Relaxed structures: Fdd2 Sr3As4(010) on I-42m Ag2ZnSnS4(001)

2 cells of Sr3As4(010) on 3 of Ag2ZnSnS4(001), with [10-1] along [110]; the film is strained by +4.6% and −4.3% in the plane and +0.2% along its normal. The learned potential PET-MAD placed the film on the substrate, for up to three pairs of terminations. DFT then relaxed up to 6 Å on each side of the interface, with the rest of the substrate held and the rest of the film rigid, and the same atoms of each slab alone.

The interface (24 Ag, 40 As, 48 S, 12 Sn, 30 Sr and 12 Zn atoms), relaxed in r2SCAN+rVV10:
166
Lattice="5.4507 5.4507 0 -10.9014 5.4507 0 0 0 60.48" pbc="T T F"
Ag -8.185 5.455 7.733
Ag -2.735 5.455 7.733
Ag 2.716 5.455 7.733
S 1.13 1.625 8.145
S -6.593 3.839 8.14
S -1.142 3.839 8.14
S -4.321 7.076 8.145
S 1.13 7.076 8.145
S -6.593 9.29 8.14
Zn -2.727 2.728 9.531
Zn 2.724 2.728 9.531
Zn -2.727 8.178 9.531
Sn -0.003 0.004 9.59
Sn -5.453 5.455 9.59
Sn -0.003 5.455 9.59
S -1.425 1.396 10.98
S -4.029 4.066 10.979
S 1.421 4.066 10.979
S -6.876 6.847 10.98
S -1.426 6.847 10.98
S -4.029 9.516 10.979
Ag -5.451 2.725 12.621
Ag 0 2.725 12.621
Ag -8.176 5.451 12.621
Ag -2.725 5.451 12.621
Ag 2.725 5.451 12.621
Ag -5.451 8.176 12.621
S 1.328 1.328 14.26
S -6.779 4.122 14.26
S -1.328 4.122 14.26
S 4.122 4.122 14.26
S -4.122 6.779 14.26
S 1.328 6.779 14.26
Zn 0 0 15.659
Sn -2.725 2.725 15.659
Sn 2.725 2.725 15.659
Zn -5.451 5.451 15.659
Zn 0 5.451 15.659
Sn -2.725 8.176 15.659
S -1.328 1.328 17.058
S -4.122 4.122 17.058
S 1.328 4.122 17.058
S -6.779 6.779 17.058
S -1.328 6.779 17.058
S -4.122 9.573 17.058
Ag -5.451 2.725 18.697
Ag 0 2.725 18.697
Ag -8.176 5.451 18.697
Ag -2.725 5.451 18.697
Ag 2.725 5.451 18.697
Ag -5.451 8.176 18.697
S 1.397 1.397 20.336
S -6.848 4.054 20.336
S -1.397 4.054 20.336
S 4.054 4.054 20.336
S -4.054 6.848 20.336
S 1.397 6.848 20.336
Sn 0 0 21.735
Zn -2.725 2.725 21.735
Zn 2.725 2.725 21.735
Sn -5.451 5.451 21.735
Sn 0 5.451 21.735
Zn -2.725 8.176 21.735
S -1.397 1.397 23.134
S -4.054 4.054 23.134
S 1.397 4.054 23.134
S -6.848 6.848 23.134
S -1.397 6.848 23.134
S -4.054 9.504 23.134
Ag -5.451 2.725 24.773
Ag 0 2.725 24.773
Ag -8.176 5.451 24.773
Ag -2.725 5.451 24.773
Ag 2.725 5.451 24.773
Ag -5.451 8.176 24.773
S -1.352 4.059 26.313
S -6.695 4.186 26.437
S 1.189 6.638 26.383
S -4.149 6.819 26.389
S 4.153 4.159 26.503
S -9.536 6.809 26.465
Sn -2.76 2.609 27.634
Sn -2.675 8.176 27.752
Zn 0.041 0.061 27.923
Sn 2.712 2.781 27.885
Zn -0.079 5.293 27.851
Zn -5.388 5.518 27.888
S -3.958 4.101 29.119
S -1.68 6.426 29.093
S -1.449 1.371 29.215
S -3.859 9.701 29.22
S 1.36 4.157 29.367
S -6.715 6.915 29.358
Ag -0.184 7.989 30.051
Ag -6.079 9.096 30.471
Ag 0.693 2.352 30.989
Sr -2.558 2.889 31.674
Sr -7.844 5.367 31.742
As -0.097 0.143 32.086
As -5.569 3.335 32.368
As 2.487 3.128 33.127
As -2.979 5.77 33.217
As 3.315 5.479 33.456
Sr 0.208 5.838 33.493
As -2.113 8.098 33.577
Sr -5.186 8.419 33.662
As -1.975 4.03 34.744
As -7.552 6.798 34.722
Sr 0.283 1.507 34.929
Sr -5.126 4.258 35.088
Sr 3.043 4.162 36.382
Sr -2.351 6.821 36.397
As 0.794 6.815 36.537
As -4.667 9.565 36.533
As 0.689 2.697 37.931
As -4.762 5.423 37.931
As -0.258 0.348 38.016
Sr -2.461 2.989 37.965
As -5.708 3.073 38.016
Sr -7.911 5.714 37.965
As 2.631 3.127 39.372
Sr 0.428 5.579 39.411
As -2.819 5.852 39.372
Sr -5.022 8.304 39.411
Sr 0.424 1.492 40.954
As -2.817 1.768 40.996
Sr -5.027 4.218 40.954
As -8.268 4.494 40.996
As -0.267 4.442 42.347
As -5.718 7.167 42.347
Sr 2.985 4.354 42.401
As 0.686 6.789 42.432
Sr -2.466 7.079 42.401
As -4.765 9.514 42.432
As 0.778 2.725 43.843
As -4.673 5.45 43.843
Sr -2.382 2.806 43.948
Sr -7.833 5.532 43.948
Sr 0.338 5.539 45.38
Sr -5.112 8.265 45.38
As 3.507 5.442 45.484
As -1.944 8.167 45.484
Sr 0.265 1.626 46.928
As -2.037 4.06 46.895
Sr -5.186 4.351 46.928
As -7.488 6.785 46.895
As -2.983 1.711 46.979
As -8.434 4.436 46.979
As -0.069 4.454 48.311
As -5.52 7.179 48.311
Sr 3.192 4.213 48.365
Sr -2.259 6.938 48.365
Sr -2.346 2.807 49.904
Sr -7.797 5.532 49.904
As -0.084 0.412 49.979
As -5.535 3.137 49.979
Sr 0.24 5.644 51.228
Sr -5.211 8.369 51.228
As 2.545 3.124 51.253
As -2.905 5.849 51.253
As 3.493 5.396 51.548
As -1.957 8.121 51.548
Sr 0.276 1.815 52.756
As -2.022 4.082 52.792
Sr -5.175 4.54 52.756
As -7.472 6.808 52.792

The strained slab of Fdd2 Sr3As4(010) alone (40 As and 30 Sr atoms), relaxed in r2SCAN+rVV10:
70
Lattice="5.4507 5.4507 0 -10.9014 5.4507 0 0 0 34.56" pbc="T T F"
As -0.094 0.465 6.927
As -5.545 3.19 6.927
Sr -2.427 2.699 7.001
Sr -7.877 5.424 7.001
As 2.492 2.986 8.063
As -2.959 5.711 8.063
As 3.427 5.31 8.305
As -2.024 8.035 8.305
Sr 0.266 5.812 8.471
Sr -5.185 8.537 8.471
As -1.955 4.077 9.735
As -7.406 6.803 9.734
Sr 0.311 1.489 9.856
Sr -5.139 4.213 9.856
Sr 3.066 4.152 11.253
Sr -2.385 6.878 11.253
As 0.796 6.823 11.408
As -4.654 9.549 11.408
As 0.694 2.699 12.795
Sr -2.455 2.99 12.829
As -4.757 5.424 12.795
Sr -7.906 5.715 12.829
As -0.252 0.349 12.879
As -5.703 3.075 12.879
As 2.637 3.128 14.236
As -2.814 5.854 14.236
Sr 0.434 5.58 14.275
Sr -5.017 8.305 14.275
Sr 0.429 1.494 15.818
Sr -5.021 4.219 15.818
As -2.812 1.77 15.86
As -8.263 4.495 15.86
As -0.262 4.443 17.21
As -5.713 7.169 17.21
Sr 2.99 4.355 17.265
As 0.691 6.79 17.296
Sr -2.46 7.08 17.265
As -4.76 9.515 17.296
As 0.783 2.726 18.707
As -4.668 5.452 18.707
Sr -2.377 2.808 18.811
Sr -7.827 5.533 18.811
Sr 0.344 5.541 20.244
Sr -5.107 8.266 20.244
As 3.513 5.443 20.348
As -1.938 8.169 20.348
Sr 0.27 1.627 21.792
As -2.977 1.712 21.843
As -2.031 4.061 21.758
As -8.428 4.437 21.843
Sr -5.181 4.353 21.792
As -7.482 6.787 21.758
Sr 3.197 4.215 23.229
As -0.064 4.455 23.175
Sr -2.253 6.94 23.229
As -5.515 7.181 23.175
As -0.079 0.414 24.843
Sr -2.341 2.808 24.767
As -5.53 3.139 24.843
Sr -7.791 5.533 24.767
As 2.551 3.125 26.117
Sr 0.246 5.645 26.091
As -2.9 5.85 26.117
Sr -5.205 8.37 26.091
As 3.499 5.398 26.411
As -1.952 8.123 26.411
Sr 0.281 1.816 27.62
Sr -5.17 4.541 27.62
As -2.016 4.084 27.656
As -7.467 6.809 27.656
